Relaxed structures from a DFT study of a Ga dangling bond (backed by three As) near the interface of HfO2 on GaAs(110)

They can include metastable forms and reference structures, such as a clean host or a free molecule. Learned potentials proposed many of the starting structures, and made any amorphous part.

A reaction's end (As48FGa48H4Hf39O78, net moment 1 μB), relaxed in r2SCAN:
218
Lattice="11.3358 0 0 0 12.0234 0 -0.0142 0.5917 27.5038" pbc="T T T"
Ga 8.615 2.588 0.09
As 1.242 0.099 0.303
As 6.903 4.413 0.253
As 7.419 0.33 0.371
As 1.317 4.067 0.441
Ga 2.766 2.057 0.468
Ga 8.787 10.289 0.514
Ga 8.511 6.189 0.6
As 7.329 8.344 0.647
Ga 2.661 10.152 0.57
As 1.292 8.088 0.719
Ga 2.647 6.043 0.806
Ga 5.809 0.212 2.341
As 4.316 2.163 2.385
As 9.877 2.152 2.367
Ga 5.716 4.204 2.394
As 4.316 10.248 2.377
Ga 0.074 0.231 2.458
Ga 11.332 4.085 2.502
As 9.956 6.137 2.549
As 4.346 6.223 2.51
Ga 5.718 8.257 2.52
As 10.012 10.246 2.595
Ga 11.285 8.179 2.714
As 7.115 0.185 4.418
Ga 2.934 2.182 4.443
Ga 8.565 2.169 4.422
As 7.102 4.147 4.431
As 1.494 4.179 4.435
Ga 2.899 10.239 4.435
As 1.479 0.211 4.466
Ga 2.897 6.2 4.508
Ga 8.497 6.155 4.505
As 7.128 8.2 4.507
Ga 8.521 10.22 4.528
As 1.495 8.21 4.571
Ga 5.701 0.176 6.417
As 9.961 2.193 6.434
Ga 0.055 4.189 6.426
Ga 0.046 0.197 6.484
As 4.294 2.177 6.472
Ga 5.707 4.177 6.456
As 4.307 6.19 6.508
As 9.954 6.186 6.471
Ga 0.036 8.197 6.543
Ga 5.704 8.206 6.498
As 4.281 10.203 6.456
As 9.969 10.209 6.505
Ga 8.534 2.189 8.422
As 1.481 4.197 8.405
As 7.135 12.191 8.396
As 1.433 0.183 8.511
Ga 2.862 2.172 8.475
As 7.108 4.184 8.465
Ga 2.889 6.199 8.517
Ga 8.529 6.189 8.472
As 1.462 8.186 8.525
As 7.12 8.206 8.49
Ga 2.852 10.211 8.467
Ga 8.562 10.194 8.517
As 9.993 2.207 10.386
Ga 0.077 4.204 10.385
Ga 5.687 12.193 10.362
As 4.254 2.16 10.486
Ga 5.643 4.183 10.451
As 4.278 6.213 10.54
As 9.944 6.175 10.464
Ga 0.064 8.144 10.543
Ga 5.666 8.237 10.471
As 4.217 10.217 10.483
As 10.011 10.164 10.521
Ga 0.037 12.21 10.562
As 7.284 12.19 12.225
Ga 8.5 2.283 12.29
As 1.534 4.174 12.341
As 7.035 4.198 12.448
Ga 8.395 6.215 12.37
As 7.039 8.233 12.47
Ga 8.577 10.128 12.505
Ga 2.746 10.205 12.503
Ga 2.915 2.135 12.583
As 1.464 8.113 12.576
As 1.381 12.23 12.647
Ga 2.981 6.147 12.668
Ga 5.661 12.108 13.932
As 10.03 2.338 14.226
Ga -0.003 4.498 14.157
As 9.677 6.237 14.416
Ga 11.179 8.196 14.416
As 4.158 10.227 14.416
Ga 5.689 4.167 14.528
Ga 5.656 8.251 14.521
As 4.337 2.072 14.566
Ga 11.134 12.222 14.627
As 9.798 10.193 14.674
As 4.306 6.19 14.764
H 8.995 2.387 15.332
O 1.18 5.066 15.417
O 6.479 11.695 15.586
H 6.602 8.484 15.74
O 7.014 4.132 15.949
O 0.4 8.031 16.312
O 0.08 0.718 16.505
Hf 4.357 11.943 16.617
Hf 8.318 5.623 16.736
Hf 1.548 6.264 16.831
O 8.655 7.891 17.2
O 9.043 3.828 17.31
Hf 10.229 9.07 17.323
O 6.515 6.3 17.432
Hf 7.226 11.629 17.371
O 3.071 1.205 17.468
O 5.836 1.209 17.463
O 2.717 10.766 17.468
Hf 10.377 2.344 17.624
Hf 6.898 2.881 17.621
O 3.22 7.498 17.62
O 8.517 1.323 17.674
O 2.863 4.935 17.725
O 5.067 3.804 17.83
O 5.363 10.525 17.769
O 8.967 10.665 17.786
O 0.197 5.539 18.024
Hf 4.617 5.95 18.014
Hf 1.287 12.206 18.056
O 1.068 2.484 18.188
Hf 3.196 3.035 18.386
Hf 3.687 9.306 18.46
O 8.704 5.96 18.744
O 0.044 10.438 18.672
Hf 7.41 7.577 18.919
O 10.623 7.947 19.042
O 10.8 0.951 19.113
O 5.266 7.771 19.22
O 7.242 11.802 19.468
O 10.4 3.48 19.648
Hf 10.541 5.942 19.641
Hf 9.32 11.7 19.578
O 7.1 3.232 19.651
O 2.132 9.073 19.842
O 7.69 9.289 19.858
O 1.919 0.695 19.984
O 4.317 2.164 20.044
O 4.853 5.238 20
O 2.233 3.758 20.052
O 4.185 10.354 20.197
Hf 0.693 2.43 20.42
Hf 0.15 9.165 20.363
Hf 6.257 10.484 20.608
O 7.234 6.833 20.816
O 8.914 1.255 20.929
Hf 8.746 3.405 20.879
Hf 5.479 3.468 21.019
O 0.663 6.392 21.037
O 10.119 10.619 21.078
O 9.394 5.289 21.219
Hf 3.462 0.627 21.258
Hf 5.247 6.821 21.251
O 3.272 7.083 21.454
Hf 2.28 5.164 21.565
O 5.398 12.104 21.574
O 10.028 8.044 21.665
Hf 3.108 9.175 21.72
O 5.278 8.844 21.866
O 0.151 1.283 22.059
O 0.86 3.715 22.096
O 7.19 4.346 22.087
O 1.124 8.934 22.22
O 4.066 4.262 22.305
O 7.517 10.852 22.303
O 2.867 1.872 22.625
Hf 8.177 6.274 22.57
O 3.042 11.068 22.554
O 5.874 2.304 22.718
Hf 9.181 9.582 22.72
Hf 9.647 0.895 22.822
O 9.305 2.979 22.783
Hf 0.189 7.247 23.046
O 5.829 6.522 23.172
O 7.735 8.272 23.325
O 1.769 5.902 23.377
Hf 6.243 12.26 23.359
O 9.981 6.076 23.617
Hf 0.909 2.444 23.718
O 10.015 11.147 23.784
Hf 7.572 3.19 23.934
Hf 5.797 8.652 23.904
O 3.524 8.856 23.938
O 7.887 1.128 24.002
Hf 4.197 3 24.102
O 10.256 8.621 24.161
O 5.556 10.601 24.309
O 7.781 5.36 24.447
O 4.595 0.913 24.499
Hf 3.392 11.362 24.548
O 10.695 1.449 24.582
O 1.717 12.45 24.675
O 2.348 3.25 24.833
O 3.982 5.034 24.845
O 0.143 4.25 24.89
O 5.941 3.565 24.998
Hf 5.805 5.691 25.187
O 0.883 7.295 25.162
Hf 2.001 5.271 25.284
O 0.978 9.895 25.316
Hf 9.768 5.069 25.384
Hf 11.296 11.679 25.361
O 8.793 3.329 25.578
O 5.676 7.64 25.562
Hf 2.559 8.547 25.663
Hf 10.737 8.569 26.056
O 3.431 10.316 26.324
O 3.099 6.787 26.433
O 9.703 6.842 26.542
F 4.014 2.589 26.608
O 10.018 10.436 26.594
H 6.472 0.648 26.715
H 6.429 8.942 26.942

A reaction's end (As48FGa48H4Hf39O78, net moment 1 μB), relaxed in r2SCAN:
218
Lattice="11.3358 0 0 0 12.0234 0 -0.0142 0.5917 27.5038" pbc="T T T"
Ga 8.41 1.977 0.049
As 1.271 0.075 0.293
As 6.627 4.793 0.29
H 7.456 3.29 0.432
As 1.336 4.051 0.433
Ga 2.785 2.041 0.459
Ga 8.737 10.327 0.487
Ga 8.523 6.223 0.646
Ga 2.683 10.128 0.573
As 1.287 8.081 0.714
As 7.352 8.332 0.677
Ga 2.635 6.043 0.807
Ga 5.903 0.144 2.145
As 9.897 2.094 2.215
As 4.358 2.1 2.349
Ga 0.095 0.182 2.438
As 4.327 10.234 2.372
Ga -0.001 4.042 2.467
Ga 5.609 4.225 2.453
Ga 5.71 8.232 2.517
As 9.972 6.096 2.564
As 4.275 6.241 2.557
As 9.999 10.226 2.56
Ga 11.271 8.167 2.702
As 7.095 0.147 4.327
Ga 8.541 2.124 4.29
Ga 2.953 2.14 4.403
As 1.487 4.131 4.413
As 7.101 4.126 4.402
Ga 2.905 10.211 4.42
As 1.486 0.181 4.451
Ga 8.49 6.137 4.504
Ga 2.839 6.189 4.534
As 7.126 8.181 4.501
Ga 8.523 10.206 4.501
As 1.465 8.205 4.572
As 9.938 2.165 6.336
Ga 5.708 0.156 6.36
As 4.296 2.153 6.447
Ga 0.044 4.153 6.399
Ga 5.707 4.153 6.438
As 4.284 10.184 6.441
Ga 0.039 0.178 6.458
As 4.3 6.167 6.499
As 9.954 6.162 6.464
Ga 0.018 8.187 6.543
Ga 5.701 8.184 6.489
As 9.955 10.195 6.492
Ga 8.528 2.17 8.357
As 1.473 4.176 8.384
As 7.105 4.167 8.448
Ga 2.85 10.199 8.45
As 7.126 12.175 8.36
Ga 2.862 2.154 8.454
Ga 2.884 6.179 8.508
Ga 8.528 6.172 8.464
As 1.46 8.171 8.516
As 7.117 8.189 8.482
Ga 8.555 10.181 8.505
As 1.426 12.193 8.49
As 9.987 2.194 10.336
Ga 5.684 12.184 10.337
Ga 0.076 4.189 10.37
Ga 5.642 4.169 10.442
As 4.249 2.148 10.472
As 4.274 6.199 10.533
As 9.946 6.163 10.457
Ga 0.066 8.135 10.537
Ga 5.661 8.226 10.462
As 4.213 10.209 10.471
As 10.009 10.153 10.51
Ga 0.035 12.201 10.546
As 7.284 12.182 12.203
Ga 8.504 2.273 12.254
As 1.529 4.167 12.336
As 7.036 4.187 12.44
Ga 8.394 6.206 12.363
As 7.036 8.225 12.462
Ga 8.577 10.121 12.497
Ga 2.749 10.205 12.5
Ga 2.913 2.127 12.574
As 1.465 8.11 12.575
As 1.373 12.226 12.641
Ga 2.98 6.139 12.663
Ga 5.676 12.105 13.927
As 10.02 2.337 14.208
Ga -0.006 4.496 14.155
As 9.673 6.236 14.414
Ga 11.179 8.193 14.417
As 4.166 10.229 14.414
Ga 5.696 4.159 14.532
Ga 5.656 8.244 14.516
As 4.343 2.063 14.556
Ga 11.128 12.229 14.632
As 9.798 10.194 14.675
As 4.307 6.181 14.761
H 8.968 2.391 15.297
O 1.172 5.064 15.424
O 6.499 11.709 15.584
H 6.607 8.475 15.732
O 7.015 4.13 15.963
O 0.399 8.026 16.313
O 0.078 0.734 16.515
Hf 4.36 11.958 16.612
Hf 8.318 5.626 16.738
Hf 1.551 6.263 16.835
O 8.654 7.91 17.205
O 9.048 3.833 17.317
Hf 10.234 9.081 17.321
O 6.518 6.306 17.438
Hf 7.223 11.63 17.377
O 3.079 1.217 17.475
O 5.844 1.216 17.467
O 2.725 10.779 17.468
Hf 10.382 2.354 17.646
Hf 6.907 2.888 17.646
O 3.226 7.505 17.621
O 8.526 1.327 17.708
O 2.868 4.936 17.735
O 5.075 3.809 17.845
O 5.368 10.53 17.754
O 8.965 10.67 17.809
O 0.205 5.538 18.036
Hf 4.621 5.954 18.022
Hf 1.292 12.216 18.063
O 1.073 2.49 18.203
Hf 3.209 3.039 18.405
Hf 3.696 9.318 18.459
O 8.712 5.974 18.741
O 0.062 10.444 18.66
Hf 7.415 7.591 18.92
O 10.633 7.955 19.04
O 10.806 0.957 19.133
O 5.264 7.768 19.223
O 7.234 11.818 19.484
Hf 10.543 5.949 19.647
Hf 9.31 11.724 19.588
O 7.111 3.247 19.682
O 10.397 3.48 19.669
O 2.144 9.087 19.842
O 7.669 9.296 19.882
O 1.928 0.704 19.992
O 4.854 5.232 20.018
O 4.337 2.171 20.068
O 2.242 3.757 20.066
O 4.2 10.381 20.197
Hf 0.698 2.433 20.433
Hf 0.155 9.18 20.355
Hf 6.263 10.513 20.643
O 7.239 6.828 20.811
Hf 8.75 3.407 20.921
O 8.91 1.268 20.967
O 0.668 6.387 21.042
Hf 5.488 3.472 21.062
O 10.116 10.624 21.07
O 9.39 5.296 21.223
Hf 5.248 6.833 21.239
Hf 3.469 0.632 21.272
O 3.275 7.086 21.459
Hf 2.292 5.163 21.574
O 5.406 12.127 21.629
O 10.04 8.054 21.658
Hf 3.11 9.185 21.721
O 5.279 8.856 21.858
O 0.144 1.29 22.074
O 0.865 3.717 22.107
O 7.201 4.341 22.13
O 1.125 8.94 22.215
O 4.069 4.255 22.33
O 7.526 10.868 22.343
O 2.872 1.874 22.64
Hf 8.165 6.272 22.571
O 3.034 11.072 22.555
Hf 9.194 9.587 22.722
O 5.907 2.323 22.788
O 9.31 3 22.847
Hf 9.647 0.904 22.856
Hf 0.197 7.256 23.038
O 5.855 6.527 23.159
O 7.746 8.275 23.323
O 1.77 5.908 23.377
Hf 6.253 12.279 23.419
O 9.978 6.085 23.606
Hf 0.911 2.442 23.726
O 10.034 11.15 23.785
Hf 5.809 8.678 23.884
O 3.517 8.856 23.92
Hf 7.586 3.194 24.014
O 7.911 1.145 24.059
Hf 4.203 2.996 24.155
O 10.258 8.618 24.166
O 5.528 10.609 24.303
O 4.582 0.917 24.516
O 7.803 5.348 24.47
O 10.697 1.456 24.613
Hf 3.392 11.358 24.552
O 1.716 12.451 24.674
O 2.337 3.266 24.833
O 3.976 5.045 24.846
O 0.132 4.268 24.902
O 5.949 3.593 25.052
Hf 5.785 5.723 25.173
O 0.884 7.291 25.16
Hf 1.994 5.282 25.287
O 0.982 9.887 25.315
Hf 9.772 5.123 25.373
Hf 11.304 11.675 25.375
O 5.638 7.678 25.532
Hf 2.571 8.54 25.654
O 8.809 3.383 25.791
Hf 10.748 8.581 26.064
O 3.434 10.3 26.319
O 3.098 6.785 26.438
F 4.008 2.614 26.56
O 9.733 6.812 26.574
O 10.031 10.428 26.593
H 6.468 8.855 26.961
As 7.064 12.578 27.421

A reaction's end (As48FGa48H4Hf39O78, net moment 1 μB), relaxed in r2SCAN:
218
Lattice="11.3358 0 0 0 12.0234 0 -0.0142 0.5917 27.5038" pbc="T T T"
Ga 8.204 2.215 0.094
As 1.237 0.075 0.302
As 6.629 4.13 0.268
As 1.317 4.055 0.428
Ga 2.748 2.03 0.493
Ga 8.697 10.343 0.473
Ga 8.574 6.138 0.604
As 7.358 8.276 0.65
Ga 2.675 10.139 0.579
As 1.293 8.082 0.72
Ga 2.635 6.035 0.808
Ga 5.858 0.16 2.182
As 9.805 2.192 2.187
Ga -0.002 0.231 2.404
As 4.292 2.088 2.414
As 4.32 10.226 2.376
Ga 11.31 4.093 2.473
Ga 5.626 4.165 2.497
As 4.312 6.209 2.526
Ga 5.717 8.225 2.498
As 9.982 6.156 2.584
As 9.959 10.243 2.552
Ga 11.281 8.215 2.715
As 7.078 0.168 4.345
Ga 8.514 2.153 4.305
As 1.413 0.195 4.43
Ga 2.896 2.133 4.442
As 1.469 4.145 4.417
As 7.092 4.152 4.448
Ga 2.88 10.239 4.411
Ga 2.852 6.188 4.505
Ga 8.486 6.163 4.51
As 7.107 8.195 4.501
Ga 8.499 10.221 4.505
As 1.481 8.215 4.577
As 9.926 2.178 6.341
Ga 5.694 0.175 6.375
Ga 0.028 4.17 6.403
As 4.26 10.212 6.437
Ga 0.012 0.182 6.462
As 4.273 2.165 6.463
Ga 5.682 4.169 6.461
As 4.281 6.182 6.496
As 9.94 6.177 6.474
Ga 0.015 8.194 6.54
Ga 5.674 8.205 6.482
As 9.939 10.196 6.493
Ga 8.515 2.182 8.36
As 1.458 4.186 8.387
As 7.116 12.185 8.368
Ga 2.845 2.163 8.467
As 7.09 4.177 8.462
Ga 2.866 6.19 8.506
Ga 8.509 6.185 8.468
As 1.447 8.184 8.519
As 7.093 8.2 8.479
Ga 2.836 10.212 8.452
Ga 8.539 10.186 8.506
As 1.409 12.203 8.491
As 9.974 2.203 10.338
Ga 5.673 12.191 10.344
Ga 0.061 4.198 10.372
As 4.237 2.154 10.482
Ga 5.628 4.176 10.452
As 4.26 6.206 10.53
As 9.93 6.173 10.459
Ga 0.052 8.143 10.538
Ga 5.646 8.233 10.463
As 4.201 10.217 10.472
As 9.993 10.16 10.512
Ga 0.019 12.207 10.546
As 7.274 12.186 12.209
Ga 8.492 2.278 12.256
As 1.518 4.17 12.336
As 7.026 4.192 12.447
Ga 8.382 6.212 12.366
As 7.023 8.229 12.464
Ga 8.566 10.123 12.5
Ga 2.737 10.21 12.498
Ga 2.903 2.131 12.582
As 1.455 8.114 12.573
As 1.363 12.231 12.64
Ga 2.969 6.142 12.659
Ga 5.666 12.108 13.93
As 10.01 2.333 14.208
Ga 11.318 4.492 14.155
As 9.668 6.238 14.414
Ga 11.176 8.193 14.417
As 4.154 10.232 14.413
Ga 5.687 4.162 14.535
Ga 5.643 8.247 14.517
As 4.333 2.066 14.566
Ga 11.123 12.226 14.63
As 9.791 10.191 14.677
As 4.292 6.184 14.76
H 8.956 2.389 15.294
O 1.159 5.049 15.429
O 6.49 11.699 15.587
H 6.592 8.475 15.735
O 7.015 4.13 15.961
O 0.404 8.02 16.312
O 0.082 0.728 16.511
Hf 4.365 11.946 16.614
Hf 8.322 5.621 16.736
Hf 1.561 6.255 16.827
O 8.658 7.904 17.206
O 9.056 3.828 17.309
Hf 10.239 9.074 17.32
O 6.523 6.304 17.44
Hf 7.23 11.626 17.375
O 3.084 1.205 17.476
O 5.851 1.211 17.466
O 2.73 10.767 17.472
Hf 10.388 2.346 17.641
Hf 6.916 2.882 17.638
O 3.235 7.496 17.629
O 8.53 1.322 17.7
O 2.88 4.926 17.723
O 5.085 3.802 17.85
O 5.374 10.523 17.762
O 8.973 10.665 17.806
O 0.224 5.537 18.042
Hf 4.629 5.947 18.025
Hf 1.296 12.206 18.059
O 1.08 2.481 18.2
Hf 3.216 3.03 18.396
Hf 3.702 9.309 18.464
O 8.72 5.966 18.74
O 0.066 10.435 18.662
Hf 7.426 7.583 18.922
O 10.635 7.95 19.041
O 10.811 0.948 19.128
O 5.277 7.766 19.232
O 7.242 11.806 19.481
Hf 10.553 5.946 19.644
Hf 9.319 11.712 19.588
O 7.127 3.243 19.674
O 10.406 3.472 19.662
O 2.151 9.079 19.848
O 7.691 9.287 19.883
O 1.933 0.69 19.989
O 4.867 5.232 20.013
O 4.345 2.158 20.061
O 2.253 3.749 20.059
O 4.206 10.364 20.204
Hf 0.708 2.425 20.426
Hf 0.163 9.172 20.358
Hf 6.273 10.496 20.639
O 7.25 6.823 20.818
Hf 8.764 3.402 20.917
O 8.917 1.262 20.959
Hf 5.505 3.459 21.041
O 0.681 6.39 21.035
O 10.128 10.619 21.074
O 9.405 5.29 21.223
Hf 5.26 6.825 21.244
Hf 3.478 0.617 21.264
O 3.287 7.08 21.462
Hf 2.293 5.161 21.564
O 5.41 12.103 21.62
O 10.047 8.047 21.661
Hf 3.12 9.176 21.728
O 5.292 8.845 21.875
O 0.152 1.285 22.07
O 0.866 3.716 22.094
O 7.217 4.339 22.129
O 1.136 8.935 22.218
O 4.082 4.249 22.312
O 7.54 10.865 22.332
O 2.874 1.871 22.618
Hf 8.183 6.265 22.573
O 3.041 11.064 22.562
O 5.928 2.305 22.743
Hf 9.2 9.579 22.725
Hf 9.655 0.889 22.845
O 9.326 2.991 22.841
Hf 0.208 7.255 23.043
O 5.858 6.511 23.171
O 7.746 8.27 23.328
O 1.776 5.896 23.371
Hf 6.264 12.266 23.406
O 9.99 6.078 23.607
Hf 0.905 2.448 23.72
O 10.04 11.145 23.785
Hf 5.808 8.663 23.906
O 3.535 8.841 23.936
Hf 7.607 3.179 24.005
O 7.918 1.136 24.051
Hf 4.196 2.991 24.099
O 10.271 8.617 24.162
O 5.548 10.599 24.311
O 4.59 0.917 24.482
O 7.816 5.343 24.477
O 10.695 1.457 24.604
Hf 3.391 11.37 24.556
O 1.72 12.464 24.674
O 2.347 3.273 24.806
O 3.987 5.038 24.841
O 0.14 4.259 24.895
O 5.943 3.571 24.993
O 0.912 7.305 25.145
Hf 5.801 5.702 25.155
Hf 2.005 5.284 25.283
O 0.991 9.903 25.319
Hf 9.788 5.119 25.379
Hf 11.303 11.69 25.38
O 5.671 7.635 25.557
Hf 2.576 8.544 25.668
O 8.797 3.388 25.805
Hf 10.761 8.607 26.064
O 3.436 10.316 26.324
O 3.111 6.783 26.44
O 9.801 6.829 26.532
F 3.937 2.514 26.569
O 10.018 10.448 26.591
H 6.444 8.849 26.957
H 5.439 3.762 27.415
As 7.042 0.654 27.485

A reaction's end (As48FGa48H4Hf39O78, net moment 1 μB), relaxed in r2SCAN:
218
Lattice="11.3358 0 0 0 12.0234 0 -0.0142 0.5917 27.5038" pbc="T T T"
As 7.066 0.17 0.048
Ga 8.238 2.322 0.136
As 1.148 0.042 0.257
As 6.893 4.398 0.282
As 1.104 4.18 0.383
Ga 8.673 10.352 0.45
Ga 8.474 6.202 0.61
As 7.277 8.341 0.639
Ga 2.637 10.166 0.565
As 1.258 8.112 0.713
Ga 2.562 6.055 0.801
Ga 2.178 2.101 1.157
Ga 5.832 0.211 2.232
As 9.793 2.211 2.219
Ga 11.324 0.257 2.405
As 4.315 2.176 2.389
Ga 5.669 4.227 2.415
As 4.277 10.279 2.373
Ga 11.22 4.167 2.501
As 4.271 6.221 2.496
Ga 5.646 8.264 2.501
As 9.877 6.213 2.579
As 9.907 10.285 2.551
Ga 11.219 8.246 2.695
Ga 8.483 2.183 4.321
As 1.411 0.234 4.425
As 7.052 0.195 4.375
Ga 2.907 2.185 4.425
As 1.436 4.177 4.404
As 7.059 4.184 4.437
Ga 2.84 10.263 4.414
Ga 2.823 6.21 4.494
Ga 8.43 6.202 4.533
As 7.045 8.223 4.503
Ga 8.455 10.232 4.507
As 1.438 8.235 4.55
As 9.909 2.199 6.344
Ga 5.658 0.198 6.392
Ga 0.007 4.195 6.4
As 4.226 10.232 6.44
Ga 0.002 0.203 6.455
As 4.245 2.192 6.478
Ga 5.656 4.191 6.455
As 4.25 6.204 6.49
As 9.919 6.205 6.472
Ga -0.002 8.216 6.535
Ga 5.636 8.228 6.494
As 9.919 10.217 6.484
Ga 8.498 2.199 8.36
As 1.437 4.203 8.387
As 7.098 12.201 8.373
As 1.388 0.198 8.495
Ga 2.825 2.182 8.478
As 7.073 4.196 8.454
Ga 2.846 6.206 8.505
Ga 8.493 6.203 8.468
As 1.43 8.201 8.516
As 7.076 8.218 8.478
Ga 2.814 10.232 8.457
Ga 8.525 10.202 8.502
As 9.959 2.215 10.339
Ga 5.662 12.203 10.349
Ga 0.046 4.21 10.374
Ga 5.618 4.188 10.447
As 4.226 2.167 10.487
As 4.25 6.218 10.524
As 9.917 6.185 10.459
Ga 0.038 8.155 10.535
Ga 5.635 8.246 10.465
As 4.189 10.23 10.473
As 9.98 10.172 10.511
Ga 0.006 12.221 10.549
As 7.267 12.193 12.212
Ga 8.483 2.287 12.258
As 1.511 4.178 12.335
As 7.018 4.202 12.444
Ga 8.374 6.222 12.367
As 7.014 8.238 12.467
Ga 8.56 10.13 12.504
Ga 2.73 10.219 12.499
Ga 2.901 2.142 12.59
As 1.45 8.122 12.567
As 1.358 12.241 12.641
Ga 2.962 6.149 12.652
Ga 5.662 12.114 13.934
As 10.005 2.333 14.207
Ga 11.313 4.49 14.155
As 9.669 6.242 14.41
Ga 11.179 8.194 14.416
As 4.149 10.237 14.414
Ga 5.689 4.168 14.535
Ga 5.637 8.252 14.52
As 4.333 2.074 14.576
Ga 11.125 12.228 14.63
As 9.793 10.193 14.682
As 4.284 6.189 14.757
H 8.953 2.392 15.294
O 1.151 5.031 15.439
O 6.491 11.689 15.589
H 6.584 8.477 15.741
O 7.031 4.131 15.956
O 0.419 8.012 16.309
O 0.1 0.729 16.511
Hf 4.386 11.934 16.619
Hf 8.342 5.618 16.735
Hf 1.583 6.247 16.819
O 8.679 7.894 17.212
O 9.081 3.824 17.305
Hf 10.259 9.065 17.324
O 6.544 6.302 17.438
Hf 7.255 11.621 17.371
O 3.104 1.195 17.478
O 5.875 1.204 17.465
O 2.75 10.757 17.479
Hf 10.413 2.34 17.642
Hf 6.942 2.875 17.623
O 3.257 7.489 17.634
O 8.553 1.316 17.689
O 2.907 4.919 17.71
O 5.396 10.517 17.773
O 8.997 10.659 17.805
O 5.112 3.792 17.856
Hf 4.653 5.944 18.025
O 0.259 5.539 18.055
Hf 1.315 12.199 18.059
O 1.103 2.475 18.203
Hf 3.233 3.025 18.388
Hf 3.723 9.299 18.468
O 8.741 5.953 18.745
O 0.087 10.428 18.666
Hf 7.446 7.571 18.931
O 10.656 7.944 19.047
O 10.834 0.942 19.129
O 5.302 7.764 19.238
O 7.269 11.796 19.477
Hf 10.573 5.941 19.648
Hf 9.344 11.701 19.589
O 7.17 3.231 19.661
O 10.441 3.469 19.673
O 2.171 9.065 19.853
O 7.724 9.278 19.883
O 1.955 0.681 19.986
O 4.368 2.146 20.048
O 4.918 5.229 20
O 2.28 3.748 20.058
O 4.222 10.356 20.209
Hf 0.741 2.417 20.438
Hf 0.184 9.162 20.365
Hf 6.294 10.478 20.626
O 7.277 6.818 20.829
Hf 8.797 3.395 20.922
O 8.95 1.253 20.962
Hf 5.549 3.45 20.992
O 0.701 6.37 21.051
O 10.152 10.606 21.074
Hf 3.51 0.596 21.248
O 9.435 5.283 21.232
Hf 5.288 6.804 21.263
O 3.312 7.064 21.462
Hf 2.303 5.154 21.57
O 5.441 12.096 21.601
O 10.068 8.027 21.666
Hf 3.142 9.159 21.73
O 5.309 8.828 21.882
O 0.195 1.274 22.08
O 0.925 3.689 22.123
O 7.247 4.333 22.126
O 1.158 8.916 22.225
O 4.128 4.256 22.278
O 7.551 10.842 22.317
O 2.916 1.864 22.603
Hf 8.21 6.252 22.586
O 3.068 11.053 22.552
O 5.967 2.301 22.71
Hf 9.21 9.564 22.717
Hf 9.698 0.889 22.846
O 9.354 2.982 22.842
Hf 0.228 7.238 23.058
O 5.895 6.492 23.181
O 7.762 8.258 23.337
O 1.82 5.885 23.395
Hf 6.297 12.253 23.386
O 10.027 6.041 23.625
Hf 0.983 2.406 23.756
O 10.035 11.131 23.777
Hf 5.825 8.64 23.916
O 7.943 1.126 24.047
Hf 4.251 3.014 24.001
Hf 7.645 3.174 24.009
O 3.545 8.846 23.951
O 10.273 8.594 24.157
O 5.583 10.588 24.313
O 4.622 0.913 24.452
O 7.853 5.319 24.489
Hf 3.431 11.348 24.543
O 10.737 1.439 24.598
O 1.742 12.416 24.661
O 4.035 5.021 24.827
O 2.458 3.183 24.889
O 0.216 4.199 24.873
O 5.97 3.527 25.006
Hf 5.852 5.672 25.193
O 0.886 7.269 25.164
Hf 2.052 5.232 25.297
O 0.965 9.862 25.317
Hf 9.865 5.087 25.399
Hf 11.31 11.653 25.371
O 5.687 7.608 25.563
Hf 2.553 8.53 25.669
O 8.855 3.377 25.805
Hf 10.724 8.572 26.067
O 3.418 10.31 26.319
O 3.101 6.764 26.442
O 9.707 6.817 26.557
O 9.971 10.417 26.568
F 4.291 2.248 26.691
H 5.094 1.74 26.784
H 6.355 8.92 26.954
